Relaxed crystal structures

Cr5Si3 (I4/mcm), relaxed in PBEsol:
{"group": "I4/mcm", "cell": {"a": 8.983, "c": 4.53}, "sites": [["Cr", "4b", 0, 0.5, 0.25], ["Cr", "16k", 0.0758, 0.2284, 0], ["Si", "4a", 0, 0, 0.25], ["Si", "8h", 0.1678, 0.6678, 0]]}
